Relaxed point defects in Sc3Y4S8 (I4/mmm)

Each is one defect in a periodic cell, named by the atoms that it adds and removes. Nearby atoms may have rearranged, and its site needn't be the most stable one. Unless it was free, the lattice is the bulk crystal's, which may come from another functional.

One interstitial He atom (HeS32Sc12Y16), relaxed in r2SCAN with the lattice free:
61
Lattice="7.6573 7.6574 0.0001 -7.6572 0 10.8156 15.3143 -15.3148 -21.6313" pbc="T T T"
Sc 15.277 -11.495 -16.214
S 17.144 -9.538 -16.218
Sc 19.102 -7.672 -16.213
S 15.273 -7.667 -13.578
Y 13.359 -9.58 -13.51
Y 17.186 -5.754 -13.51
S 11.444 -11.495 -13.418
S 9.573 -13.366 -10.807
Sc 11.443 -11.495 -10.798
S 9.573 -9.624 -10.807
S 13.315 -9.625 -10.807
Sc 11.443 -7.667 -10.814
S 13.314 -5.709 -10.812
Sc 15.274 -3.838 -10.814
S 11.444 -3.838 -8.201
S 7.615 -11.495 -8.106
Y 9.529 -9.581 -8.105
S 11.444 -7.666 -8.106
Y 9.528 -5.753 -8.109
Y 13.359 -5.753 -8.109
Y 13.359 -1.923 -8.109
S 7.615 -7.667 -8.042
S 5.761 -9.521 -5.402
Sc 7.615 -7.667 -5.402
S 5.743 -5.795 -5.402
S 9.469 -5.813 -5.402
Sc 7.61 -3.838 -5.398
He 11.44 -3.838 -5.4
S 9.469 -1.863 -5.402
Sc 11.445 -0.004 -5.398
S 7.615 -0.009 -2.762
S 3.787 -7.667 -2.698
Y 5.701 -5.753 -2.699
S 7.615 -3.838 -2.698
Y 5.701 -1.923 -2.699
Y 9.528 -1.922 -2.694
Y 9.529 1.905 -2.699
S 3.787 -3.838 -2.639
S 1.916 -5.709 0.003
Sc 3.786 -3.838 -0.006
S 1.916 -1.967 0.003
S 5.657 -1.967 0.003
Sc 3.786 -0.008 0.001
S 5.658 1.949 0.009
Sc 7.616 3.819 0.001
S -0.042 -3.838 2.71
Y 1.871 -1.922 2.706
S 3.787 -0.009 2.71
Y 1.872 1.905 2.711
Y 5.701 1.905 2.711
S 3.787 3.819 2.651
Y 5.701 5.734 2.711
S -0.042 -0.009 2.774
S -1.914 -1.881 5.414
Sc -0.042 -0.009 5.414
S -1.897 1.846 5.414
S 1.83 1.862 5.414
S -3.871 -0.009 8.118
Y -1.955 1.904 8.121
S -0.042 3.82 8.118
Y 1.872 5.734 8.117
